Relaxed structures: amorphous SiO2/HfO2 with an oxide layer of 50% Mo and 50% Pa

Each slab has the added oxide between SiO2 below and HfO2 above. Learned potentials melted, quenched and relaxed it. DFT then relaxed only its middle, for up to 12 steps.

A slab (Hf24Mo4O118Pa4Si24), relaxed in r2SCAN:
174
Lattice="10.5 0 0 0 10.5 0 0 0 30" pbc="T T F"
O 7.592 0.254 5.148
O 5.003 0.852 5.138
O 8.409 8.034 5.153
O 2.281 0.068 5.425
O 10.147 10.115 5.374
O 7.334 5.437 5.525
O 4.732 4.597 5.588
O 6.743 2.852 5.694
Si 8.635 9.6 5.676
Si 6.46 1.243 5.808
Si 3.574 0.929 5.937
O 3.147 2.494 5.891
O 2.041 4.934 5.862
O 9.927 5.965 5.958
Si 8.407 6.592 5.984
Si 6.264 4.363 6.143
Si 3.355 4.049 6.276
Si 0.918 10.482 6.322
Si 0.693 5.272 6.729
O 0.814 1.424 7.045
O 8.428 9.501 7.285
O 3.861 0.274 7.412
O 6.341 0.931 7.401
O 0.218 3.897 7.394
O 7.872 6.981 7.476
O 0.94 9.397 7.527
O 5.873 8.886 7.592
O 6.105 4.55 7.775
O 3.555 4.084 7.902
O 1.153 6.205 7.957
Si 7.405 8.448 7.98
Si 0.314 2.493 8.135
Si 5.293 10.36 8.053
O 9.287 2.164 8.528
Si 4.897 4.13 8.816
Si 0.527 9.52 9.105
O 1.268 2.285 9.463
O 5.35 2.734 9.485
Si 1.174 6.705 9.474
O 0.28 8.028 9.628
O 7.661 8.496 9.57
O 9.765 10.402 9.617
O 5.1 10.308 9.663
O 2.711 7.017 9.832
O 5.33 7.448 9.772
O 1.802 10.183 9.836
Si 8.988 1.3 9.853
O 7.407 1.204 9.966
O 4.513 5.062 10.082
Si 4.13 6.591 10.422
Si 1.847 1.149 10.512
O 0.555 5.67 10.537
Si 6.761 7.593 10.538
Si 6.388 2.261 10.643
O 7.377 6.12 10.732
O 3.375 1.356 10.891
Si 4.583 0.32 11.123
O 9.418 2.125 11.174
O 7.037 3.568 11.289
O 5.678 1.333 11.774
O 1.08 1.131 11.946
Si 7.545 4.976 11.852
Si 0.163 5.109 11.981
O 4.179 6.928 12.016
O 6.485 8.293 11.958
O 0.902 3.697 12.146
O 4.268 9.597 12.148
O 9.105 4.879 12.178
Si 0.042 2.313 12.323
Si 5.007 8.213 12.636
O 6.753 5.318 13.215
O 0.567 6.125 13.221
O 9.898 2.411 13.77
O 8.54 7.802 13.764
O 5.165 7.939 14.209
O 9.085 10.497 14.369
O 2.657 4.934 14.619
O 5.143 3.248 14.813
Mo 1.542 6.17 14.788
O 2.44 7.701 14.784
O 7 1.281 14.917
Mo 8.861 8.888 15.014
Pa 6.14 5.15 15.237
O 2.863 2.011 15.267
O 4.484 10.367 15.305
Mo 5.347 1.498 15.44
Hf 9.06 1.881 15.475
Hf 4.107 8.426 15.868
O 10.372 8.383 15.883
O 0.456 0.792 15.985
O 7.933 3.614 15.986
O 7.512 9.079 16.212
O 4.446 6.272 16.266
O 7.294 6.457 16.317
Mo 1.671 1.97 16.491
O 0.148 3.187 16.474
O 0.826 5.929 16.465
O 5.542 1.71 17.115
O 5.828 4.359 17.251
O 2.53 8.738 17.251
O 8.415 1.372 17.391
O 2.402 3.777 17.424
O 5.022 8.666 17.708
Hf 4.007 5.006 17.918
Pa 0.703 8.09 17.93
O 2.404 1.152 17.96
Pa 7.078 7.826 18.007
Pa 7.61 3.5 18.16
Hf 0.504 4.454 18.153
O 8.974 5.076 18.407
O 9.206 7.65 18.351
O 2.757 6.465 18.475
O 9.745 2.756 19.048
O 5.187 6.401 19.034
O 7.314 9.574 19.06
O 10.323 9.965 19.05
Hf 8.55 0.554 19.202
O 4.45 3.303 19.203
Hf 3.732 7.997 19.192
O 0.533 6.211 19.257
O 7.077 1.916 19.726
Hf 2.885 2.117 19.654
O 1.544 3.652 19.857
O 1.949 8.727 19.904
O 6.808 4.454 20.081
O 7.427 7.054 20.117
Hf 9.32 6.365 20.262
O 1.428 1.175 20.765
Hf 0.028 2.755 20.857
Hf 5.666 2.901 20.861
Hf 0.608 9.791 20.929
O 4.205 1.419 21.018
Hf 5.802 6.2 20.961
O 9.415 0.963 21.134
O 4.477 7.823 21.058
O 9.532 4.552 21.201
O 9.833 8.119 21.172
O 4.583 4.604 21.319
O 2.466 2.818 22.796
O 7.715 2.822 22.807
O 2.463 6.322 22.8
O 7.71 6.324 22.813
O 2.462 9.813 22.796
O 7.709 9.817 22.809
O 4.995 2.818 22.997
O 10.242 2.82 23.001
O 4.993 6.318 22.994
O 10.239 6.319 23.001
O 4.99 9.815 23.002
O 10.238 9.815 23.005
Hf 3.881 1.066 23.279
Hf 9.129 1.067 23.291
Hf 3.879 4.567 23.279
Hf 9.127 4.568 23.294
Hf 3.876 8.066 23.282
Hf 9.123 8.067 23.295
Hf 1.219 2.816 24.384
Hf 6.464 2.816 24.391
Hf 1.214 6.316 24.387
Hf 6.459 6.317 24.394
Hf 1.218 9.813 24.386
Hf 6.463 9.815 24.394
O 0.072 1.067 24.814
O 2.512 1.064 24.75
O 5.317 1.068 24.813
O 7.759 1.069 24.762
O 0.071 4.57 24.815
O 2.513 4.563 24.753
O 5.316 4.569 24.811
O 7.759 4.564 24.768
O 0.07 8.064 24.818
O 2.513 8.069 24.76
O 5.316 8.063 24.813
O 7.759 8.071 24.774

A slab (Hf24Mo4O118Pa4Si24), relaxed in r2SCAN:
174
Lattice="10.5 0 0 0 10.5 0 0 0 30" pbc="T T F"
O 1.678 7.81 5.033
O 2.26 10.498 5.266
O 1.025 2.388 5.476
O 1.518 5.007 5.531
O 9.948 6.637 5.498
O 4.038 8.484 5.685
O 7.526 5.428 5.804
Si 1.042 6.544 5.815
Si 2.509 8.99 5.791
Si 2.102 1.363 6.141
O 3.497 2.172 6.131
O 5.747 3.474 6.206
O 9.637 4.157 6.224
O 5.216 6.1 6.166
O 5.687 0.768 6.291
Si 0.705 3.779 6.25
Si 9.001 5.64 6.353
Si 4.978 2.168 6.745
Si 6.244 4.941 6.652
Si 4.938 7.596 6.694
O 6.199 8.6 6.966
O 2.074 9.091 7.344
O 1.365 6.654 7.414
Si 6.011 10.142 7.432
O 1.629 1.094 7.689
O 8.922 6.267 7.845
O 0.963 3.523 7.853
O 7.383 0.137 8.1
O 9.574 1.588 8.149
O 4.189 7.248 8.062
O 6.573 4.87 8.259
Si 1.471 7.997 8.339
O 4.911 2.234 8.389
Si 0.591 2.062 8.493
O 4.709 10.22 8.458
O 10.448 8.305 8.766
Si 8.236 1.189 8.968
Si 9.48 7.05 9.139
O 7.443 2.567 9.175
Si 4.563 1.007 9.444
Si 6.928 4.02 9.608
Si 3.843 7.279 9.634
O 2.335 7.858 9.687
O 0.824 2.059 10.069
O 3.845 5.78 10.138
O 10.29 5.947 10.062
O 8.297 7.689 10.065
O 8.723 0.52 10.341
O 3.16 0.931 10.273
O 3.065 3.435 10.473
O 8.112 4.65 10.508
O 5.691 1.005 10.601
O 5.66 3.973 10.605
O 4.827 8.091 10.611
Si 2.236 2.134 10.857
Si 4.175 4.476 10.977
Si 9.434 5.214 11.241
Si 8.332 7.843 11.696
Si 8.79 0.276 11.924
O 10.199 4.03 12.058
O 9.15 9.192 12.145
Si 5.771 0.692 12.194
O 9.002 6.447 12.235
Si 5.244 8.266 12.17
O 6.83 7.925 12.278
O 1.735 2.229 12.399
O 7.333 0.512 12.545
O 4.985 9.82 12.51
O 9.782 1.375 12.611
O 3.991 4.707 12.56
Si 0.228 2.689 12.839
O 5.173 1.89 13.107
O 4.432 7.369 13.24
O 6.025 4.789 14.407
Pa 3.94 5.634 14.424
O 0.249 3.029 14.451
O 1.917 5.596 14.484
O 7.727 2.245 14.719
O 9.221 6.169 14.948
O 5.914 0.049 15.016
Pa 5.736 2.482 15.067
O 1.427 8.471 15.07
O 9.981 0.014 15.173
O 3.737 3.443 15.223
O 6.41 7.6 15.494
O 2.411 0.573 15.55
Hf 9.43 1.932 15.734
Hf 0.383 5.133 15.66
Pa 7.5 5.622 15.753
Mo 1.036 9.899 15.873
Mo 6.09 9.262 16.171
O 9.186 3.967 16.362
Hf 2.571 2.37 16.592
O 6.653 3.833 16.676
O 4.5 5.948 16.863
O 4.61 1.712 17.011
O 1.486 4.011 17.011
O 0.615 1.491 17.123
O 7.469 9.753 17.12
O 0.516 6.287 17.231
O 4.659 9.389 17.171
O 8.391 1.656 17.403
O 0.824 9.451 17.62
O 8.174 5.788 17.957
Hf 7.999 3.526 18.191
O 2.641 1.849 18.598
Hf 4.441 0.625 18.695
Hf 1.005 5.197 18.756
Hf 1.048 0.565 18.946
Pa 4.666 5.977 18.894
O 6.271 7.403 18.887
O 8.876 8.639 18.862
Hf 7.985 0.16 19.049
O 9.958 3.787 18.953
O 2.936 4.545 19.116
O 6.239 4.455 19.145
O 2.903 9.842 19.185
O 6.037 10.098 19.233
O 7.17 2.009 19.439
Mo 8.584 6.985 19.353
O 2.272 7.17 19.58
O 9.726 1.02 19.709
O 10.146 6.38 19.863
O 4.588 1.913 20.282
Hf 2.877 3.091 20.593
Mo 2.797 8.553 20.586
Hf 6.172 8.57 20.634
O 1.339 1.731 20.72
Hf 6.192 3.205 20.72
O 4.431 7.268 20.672
Hf 10.046 2.853 20.761
O 7.718 7.022 20.878
O 1.061 4.256 21
O 1.253 9.332 21.032
O 7.769 9.854 21.007
O 8.152 3.855 21.056
O 4.387 9.618 21.148
O 4.514 4.363 21.154
O 2.784 3.16 22.764
O 6.287 3.16 22.766
O 9.787 3.161 22.768
O 2.786 8.41 22.753
O 6.284 8.412 22.754
O 9.787 8.415 22.752
O 2.785 0.436 22.948
O 9.786 0.441 22.949
O 9.787 5.687 22.948
O 6.286 0.437 22.951
O 2.786 5.684 22.959
O 6.287 5.684 22.957
Hf 1.035 4.569 23.248
Hf 4.536 4.57 23.249
Hf 8.037 4.569 23.25
Hf 1.035 9.822 23.235
Hf 4.535 9.82 23.234
Hf 8.036 9.823 23.234
Hf 2.786 1.902 24.344
Hf 6.286 1.902 24.346
Hf 9.786 1.903 24.348
Hf 2.786 7.158 24.34
Hf 6.287 7.159 24.34
Hf 9.787 7.157 24.335
O 1.037 3.196 24.72
O 4.535 3.195 24.719
O 8.035 3.195 24.722
O 1.035 8.448 24.706
O 4.534 8.449 24.707
O 8.033 8.448 24.703
O 1.036 0.753 24.766
O 4.534 0.753 24.764
O 8.036 0.753 24.768
O 1.031 6.008 24.77
O 4.537 6.009 24.773
O 8.04 6.009 24.77

A slab (Hf24Mo4O118Pa4Si24), relaxed in r2SCAN:
174
Lattice="10.5 0 0 0 10.5 0 0 0 30" pbc="T T F"
O 0.426 2.668 5.048
O 5.72 2.302 5.113
O 3.056 2.138 5.17
O 8.345 2.953 5.2
O 6.562 4.777 5.678
Si 6.883 3.196 5.808
Si 9.728 3.36 5.908
Si 4.426 1.811 5.961
Si 1.737 2.535 6.003
O 10.031 4.957 6.033
O 4.343 6.039 6.003
O 3.531 8.483 6.081
O 1.696 6.511 6.181
O 4.562 0.267 6.337
Si 3.181 6.99 6.583
Si 5.746 5.693 6.727
O 1.871 3.975 6.772
Si 0.891 5.282 6.873
O 1.403 1.349 7.08
O 6.633 6.939 7.215
Si 4.098 9.515 7.204
O 4.299 2.592 7.384
O 6.863 2.815 7.403
O 9.836 2.84 7.462
O 9.449 0.381 7.937
Si 0.095 1.511 8.035
O 5.412 4.876 8.088
O 5.341 8.984 8.093
Si 5.512 3.273 8.203
O 3.284 7.019 8.217
O 7.892 8.933 8.265
O 0.522 5.616 8.412
Si 6.588 8.017 8.419
O 2.936 9.624 8.355
Si 8.58 10.113 9.031
Si 2.791 8.229 9.205
O 0.612 1.525 9.604
O 7.498 0.594 9.738
O 1.302 7.805 9.687
O 5.422 3.022 9.826
Si 0.698 6.299 9.848
O 6.628 7.544 9.923
O 9.502 9.387 10.137
O 3.745 8.275 10.483
O 9.76 6.362 10.582
O 1.588 5.369 10.802
O 5.476 5.46 10.771
Si 0.981 1.406 11.21
Si 5.114 3.946 11.153
Si 6.297 6.733 11.245
Si 7.258 0.907 11.317
O 2.543 1.278 11.626
O 3.556 4.007 11.593
O 5.689 0.812 11.708
O 8.037 2.295 11.661
Si 9.514 9.625 11.724
O 0.318 2.722 11.917
O 0.264 0.112 11.957
O 7.641 6.304 11.983
Si 2.531 5.16 12.095
Si 9.203 6.666 12.058
Si 3.908 7.962 12.057
O 8.053 10.212 12.13
O 5.484 7.643 12.295
O 5.912 3.532 12.493
O 3.1 6.636 12.459
O 9.597 8.187 12.501
O 3.527 9.29 12.856
Pa 4.07 0.793 13.098
Pa 9.214 3.298 13.125
O 9.656 5.727 13.29
O 1.83 4.665 13.434
O 9.007 1.308 13.977
Si 5.764 3.668 14.175
O 5.112 5.218 14.202
O 4.536 2.543 14.33
O 6.244 0.389 14.379
O 7.425 3.544 14.495
O 2.641 0.563 14.71
O 10.493 3.515 14.783
O 7.27 6.973 14.864
O 0.639 8.662 14.909
Mo 7.871 0.431 15.046
Si 1.285 4.523 14.959
O 4.595 8.046 15.033
Mo 5.563 6.679 15.253
O 8.438 9.311 15.267
Pa 9.492 7.114 15.401
O 0.728 5.91 15.591
Mo 1.359 10.103 15.679
O 2.493 3.982 15.883
O 0.061 0.636 16.028
O 5.69 3.637 16.075
O 7.86 1.388 16.576
O 8.685 5.215 16.787
Pa 3.931 2.824 16.895
Hf 7.648 3.555 16.901
O 5.407 6.213 16.935
O 5.303 0.843 17.173
O 9.164 7.646 17.223
O 1.976 9.613 17.237
O 2.535 1.673 17.498
O 8.574 2.932 18.536
O 6.459 4.13 18.467
O 3.552 4.407 18.647
O 6.961 9.617 18.645
Hf 9.225 6.1 18.7
O 0.489 7.178 18.743
Mo 5.513 0.295 18.849
O 0.17 1.775 18.793
O 0.312 4.699 18.796
O 3.667 7.024 18.822
O 7.208 6.715 18.947
O 3.863 9.908 18.877
O 10.49 9.886 18.918
Hf 1.721 0.492 18.973
Hf 5.393 5.866 19.046
Hf 8.916 0.804 19.217
Hf 1.974 5.938 19.217
O 4.523 1.909 19.356
O 6.88 1.397 19.629
Hf 0.14 3.246 20.208
Hf 7.352 3.342 20.236
Hf 7.22 8.342 20.32
Hf 0.22 8.478 20.329
O 1.971 2.087 20.374
Hf 3.574 3.291 20.382
O 9.048 7.354 20.404
Hf 3.728 8.447 20.353
O 8.88 4.661 20.611
O 5.43 7.287 20.593
O 5.438 4.458 20.732
O 1.984 7.315 20.714
O 1.965 9.848 20.699
O 9.045 2.049 20.792
O 1.957 4.622 20.795
O 5.463 9.836 20.761
O 8.788 9.857 20.752
O 0.19 3.459 22.431
O 3.692 3.459 22.428
O 7.2 3.457 22.431
O 0.19 8.711 22.42
O 3.691 8.711 22.421
O 7.195 8.706 22.423
O 0.19 0.738 22.615
O 3.694 0.737 22.617
O 7.193 0.734 22.612
O 0.188 5.985 22.623
O 3.689 5.984 22.624
O 7.192 5.983 22.624
Hf 1.937 4.87 22.914
Hf 5.44 4.872 22.915
Hf 8.94 4.866 22.918
Hf 1.94 10.123 22.901
Hf 5.442 10.12 22.905
Hf 8.941 10.117 22.901
Hf 0.19 2.202 24.011
Hf 3.693 2.206 24.01
Hf 7.193 2.199 24.01
Hf 0.189 7.458 24.007
Hf 3.688 7.459 24.008
Hf 7.191 7.456 24.01
O 1.94 1.056 24.43
O 5.445 1.056 24.433
O 8.939 1.051 24.431
O 1.942 3.497 24.385
O 5.44 3.498 24.385
O 8.941 3.494 24.393
O 1.937 6.309 24.438
O 5.44 6.311 24.437
O 8.938 6.307 24.44
O 8.94 8.749 24.379
O 1.937 8.751 24.373
O 5.437 8.752 24.379

A slab (Hf24Mo4O118Pa4Si24), relaxed in r2SCAN:
174
Lattice="10.5 0 0 0 10.5 0 0 0 30" pbc="T T F"
O 8.34 2.939 5.046
O 9.342 5.638 5.286
O 2.795 9.296 5.477
O 4.373 0.968 5.635
O 0.444 3.66 5.645
O 0.24 7.899 5.61
Si 9.357 4.074 5.732
O 2.63 5.498 5.751
O 7.881 7.636 6.007
O 5.598 9.187 6.057
O 5.832 3.13 6.175
Si 9.432 7.019 6.154
Si 4.148 9.952 6.182
O 2.979 3.093 6.251
O 5.072 6.774 6.344
Si 1.552 8.604 6.349
Si 1.805 4.212 6.376
Si 4.413 2.364 6.483
Si 7.42 2.819 6.455
Si 6.339 7.835 6.621
Si 3.541 6.37 6.799
O 8.438 3.956 7.131
O 2.469 7.542 7.214
O 0.802 9.751 7.213
O 7.462 1.465 7.388
O 9.897 6.681 7.694
O 1.189 4.68 7.833
O 3.784 10.035 7.774
O 4.423 2.023 8.071
O 3.766 5.393 8.074
O 6.7 7.83 8.199
O 9.77 1.144 8.439
Si 0.62 0.262 8.452
O 1.883 1.278 8.453
Si 3.447 0.871 8.636
Si 0.252 5.694 8.694
Si 8.202 1.289 8.842
O 1.612 6.318 9.535
O 7.912 2.661 9.617
Si 3.215 5.839 9.579
Si 6.011 7.493 9.681
O 9.611 5.259 9.764
O 0.807 9.891 9.807
O 7.898 0.12 9.924
O 4.492 6.87 9.859
O 3.799 0.744 10.185
O 7.211 6.584 10.285
O 5.837 8.888 10.495
O 3.248 4.665 10.723
Si 8.421 5.653 10.822
O 5.635 2.615 10.901
Si 7.216 2.901 11.056
Si 4.487 1.58 11.364
O 7.661 4.369 11.435
Si 0.687 9.801 11.422
Si 8.318 0.282 11.509
O 0.269 8.271 11.73
O 9.872 0.205 11.788
Si 5.868 9.356 12.034
O 7.803 1.739 12.058
Si 2.786 3.994 12.142
O 9.111 6.309 12.103
O 3.395 2.462 12.18
O 5.155 0.371 12.262
O 1.905 10.273 12.332
O 7.443 9.733 12.366
O 1.174 4 12.509
Si 10.184 7.251 12.815
O 5.336 8.371 13.112
O 3.108 4.888 13.494
O 0.895 6.471 13.505
O 6.543 3.388 13.693
Si 1.467 4.986 13.858
O 9.305 8.043 13.962
O 6.409 6.274 14.221
Pa 2.776 0.257 14.352
O 8.848 0.443 14.622
Pa 6.651 1.208 14.558
O 4.683 1.372 14.704
O 3.488 8.943 14.836
Mo 6.855 4.708 14.891
O 1.59 1.761 14.976
Hf 5.351 7.967 15.14
Mo 9.501 9.397 15.195
O 0.937 4.626 15.313
O 0.749 9.547 15.294
O 8.553 4.971 15.471
O 6.478 9.785 15.477
O 7.269 2.557 15.994
O 5.658 4.625 16.141
O 4.081 6.764 16.088
O 10.186 2.344 16.515
O 2.679 0.233 16.571
O 8.832 8.942 16.7
Hf 10.034 4.286 16.769
O 6.57 7.369 16.834
Mo 1.259 1.472 16.924
Pa 2.755 8.378 17.294
O 4.7 9.033 17.275
Hf 5.288 6.046 17.724
O 7.702 0.654 17.775
O 5.367 1.972 17.81
Hf 6.699 9.248 17.818
O 1.993 2.653 17.909
O 0.497 0.221 17.977
Mo 7.025 2.295 17.958
O 8.435 3.757 17.993
O 0.959 7.602 17.953
O 0.327 4.793 18.532
O 3.523 6.705 18.513
O 5.898 4.336 18.632
O 2.661 9.419 19.247
O 7.889 8.77 19.334
O 8.846 6.285 19.439
O 5.776 7.023 19.513
O 5.784 10.26 19.466
Hf 0.329 6.71 19.699
O 3.562 3.539 19.786
O 7.328 2.43 19.862
Hf 8.855 4.168 19.999
Hf 0.665 10.29 19.973
O 9.373 0.373 20.314
O 10.371 2.73 20.296
Pa 1.708 3.538 20.338
O 2.045 5.922 20.444
Hf 3.946 0.031 20.479
O 2.094 1.13 20.544
Hf 5.57 3.605 20.451
Hf 3.825 6.892 20.537
Hf 7.422 7.019 20.676
Hf 7.522 10.279 20.699
O 0.249 8.47 20.766
O 7.241 4.927 20.937
O 4.979 1.694 21.118
O 10.277 5.144 21.118
O 4.728 5.286 21.188
O 4.385 8.719 21.171
O 7.176 8.691 21.71
O 3.446 3.449 22.726
O 8.697 3.448 22.716
O 3.447 6.948 22.727
O 8.698 6.948 22.716
O 8.697 10.45 22.717
O 3.446 10.45 22.727
O 0.724 3.446 22.916
O 5.972 3.444 22.921
O 0.725 6.946 22.915
O 5.972 6.943 22.92
O 0.723 10.444 22.918
O 5.972 10.444 22.921
Hf 4.859 1.695 23.213
Hf 10.111 1.695 23.201
Hf 4.859 5.194 23.213
Hf 10.111 5.195 23.201
Hf 4.86 8.694 23.212
Hf 10.111 8.694 23.201
Hf 2.194 3.444 24.309
Hf 7.448 3.443 24.303
Hf 2.193 6.944 24.308
Hf 7.448 6.943 24.302
Hf 2.194 10.443 24.309
Hf 7.448 10.443 24.303
O 1.047 1.694 24.729
O 3.488 1.698 24.686
O 6.301 1.693 24.734
O 8.741 1.697 24.673
O 1.047 5.196 24.73
O 3.488 5.194 24.684
O 6.301 5.194 24.734
O 8.741 5.196 24.672
O 1.046 8.693 24.731
O 3.489 8.697 24.683
O 6.301 8.693 24.734
O 8.74 8.696 24.671

A slab (Hf24Mo4O118Pa4Si24), relaxed in r2SCAN:
174
Lattice="10.5 0 0 0 10.5 0 0 0 30" pbc="T T F"
O 6.88 1.986 5.149
O 9.453 3.037 5.138
O 0.9 5.006 5.242
O 8.8 5.603 5.363
O 7.811 8.13 5.384
O 8.746 0.333 5.521
O 3.539 5.602 5.54
O 6.226 5.941 5.642
Si 8.409 1.913 5.724
O 4.389 0.881 5.801
O 4.967 3.49 5.847
Si 9.922 4.499 5.758
O 1.839 7.519 5.752
Si 2.026 5.938 6.005
Si 7.684 6.596 5.985
Si 5.539 1.998 6.071
O 10.185 8.838 6.071
Si 8.664 9.329 6.132
O 2.057 10.131 6.053
Si 4.941 5.082 6.158
Si 1.22 8.806 6.495
Si 3.386 0.126 6.842
O 8.416 2.32 7.295
O 10.035 4.465 7.387
O 3.985 9.291 7.528
O 5.978 1.661 7.617
O 1.813 5.718 7.606
O 7.998 6.759 7.599
O 8.048 9.364 7.652
O 4.933 5.23 7.762
O 3.024 1.074 8.086
O 1.264 8.725 8.117
O 1.68 3.224 8.184
Si 0.859 4.606 8.301
O 5.887 7.891 8.31
Si 7.259 2.281 8.411
Si 7.469 8.053 8.451
Si 4.512 8.521 8.829
Si 2.747 2.337 9.018
O 6.701 3.699 8.989
Si 5.211 4.334 9.074
O 4.108 3.172 9.231
O 10.398 0.229 9.303
O 3.592 7.295 9.326
Si 0.689 9.311 9.473
O 7.988 1.538 9.639
O 0.426 4.972 9.809
O 7.657 8.088 10.052
O 10.155 8.263 10.151
O 4.814 9.443 10.191
Si 9.336 0.965 10.344
O 2.211 1.863 10.446
O 5.039 5.301 10.361
O 1.946 9.314 10.487
Si 3.914 6.421 10.652
Si 8.826 8.66 11.001
O 10.161 2.106 11.146
O 2.529 5.779 11.144
O 8.731 10.244 11.242
Si 1.054 5.152 11.271
Si 1.248 1.932 11.767
O 4.495 7.405 11.801
Si 4.655 9.017 11.756
O 1.278 3.744 12.06
Si 1.802 9.567 12.085
O 0.885 0.35 12.247
O 0.142 5.989 12.283
O 8.921 7.939 12.437
O 3.367 9.677 12.537
O 5.807 9.496 12.825
O 1.079 8.347 12.867
Si 10.303 7.364 13.049
O 2.378 1.958 13.079
O 3.587 5.347 13.807
Hf 2.385 3.66 13.905
O 5.639 1.258 14.318
O 8.428 0.281 14.468
Mo 5.287 10.138 14.541
O 10.041 7.106 14.626
O 4.726 7.897 14.745
O 0.837 3.879 14.998
Mo 3.689 6.568 15.134
O 3.636 10.325 15.348
O 0.525 0.134 15.437
O 2.07 7.194 15.352
O 3.612 3.245 15.577
Mo 9.301 0.391 15.886
O 6.325 9.696 15.922
O 9.366 2.18 16.216
O 6.209 4.165 16.423
Hf 2.196 0.145 16.61
O 4.179 5.717 16.62
O 7.052 7.064 16.62
Pa 0.063 7.171 16.625
O 9.185 9.037 16.602
O 9.273 5.224 16.7
Hf 0.144 3.662 16.781
Mo 4.604 3.577 17
O 1.575 2.006 17.166
O 1.276 5.464 17.207
O 1.511 8.867 17.224
O 5.068 1.915 17.368
O 8.173 0.488 17.668
Pa 7.255 8.803 17.845
Pa 7.428 5.47 17.897
O 8.787 7.178 18.354
O 8.47 3.497 18.53
O 3.338 3.838 18.497
O 3.043 0.123 18.588
Pa 6.995 1.889 18.805
O 5.866 3.89 18.845
O 0.632 3.653 18.945
O 6.12 7.23 18.918
O 5.965 10.467 18.9
O 0.572 0.199 19.013
O 0.616 7.199 19.001
O 3.138 7.2 19
Hf 1.808 1.88 19.231
Hf 1.911 5.526 19.205
Hf 1.88 8.885 19.287
O 8.555 9.057 19.982
O 8.533 5.438 20.208
Hf 9.563 7.192 20.337
Hf 4.532 0.095 20.394
O 8.551 1.786 20.357
Hf 9.629 3.719 20.362
Hf 4.536 3.807 20.435
Hf 4.681 7.2 20.414
Hf 9.714 0.113 20.466
O 3.384 1.962 20.452
O 3.248 5.308 20.675
O 3.279 9.054 20.687
O 5.871 1.941 20.753
O 0.507 5.419 20.822
O 0.55 1.969 20.883
O 5.737 5.458 20.944
O 0.501 8.9 20.895
O 5.736 8.928 20.956
O 4.617 0.186 22.527
O 9.866 0.184 22.523
O 4.616 3.684 22.527
O 9.865 3.679 22.519
O 4.616 7.184 22.526
O 9.864 7.183 22.519
O 1.897 0.183 22.718
O 7.146 0.189 22.721
O 1.896 3.685 22.714
O 7.145 3.686 22.721
O 1.895 7.184 22.719
O 7.145 7.187 22.726
Hf 0.781 1.933 23
Hf 6.03 1.937 23.01
Hf 0.783 5.432 23.001
Hf 6.033 5.436 23.011
Hf 0.783 8.934 23.002
Hf 6.034 8.938 23.009
Hf 3.369 0.183 24.11
Hf 8.62 0.186 24.11
Hf 3.367 3.684 24.11
Hf 8.621 3.684 24.108
Hf 3.369 7.183 24.111
Hf 8.623 7.184 24.11
O 2.224 1.936 24.526
O 4.666 1.934 24.486
O 7.475 1.937 24.535
O 9.918 1.935 24.479
O 2.224 5.434 24.531
O 4.667 5.435 24.485
O 7.477 5.435 24.537
O 9.919 5.432 24.476
O 2.224 8.935 24.532
O 4.667 8.933 24.482
O 7.477 8.94 24.536
O 9.919 8.929 24.478
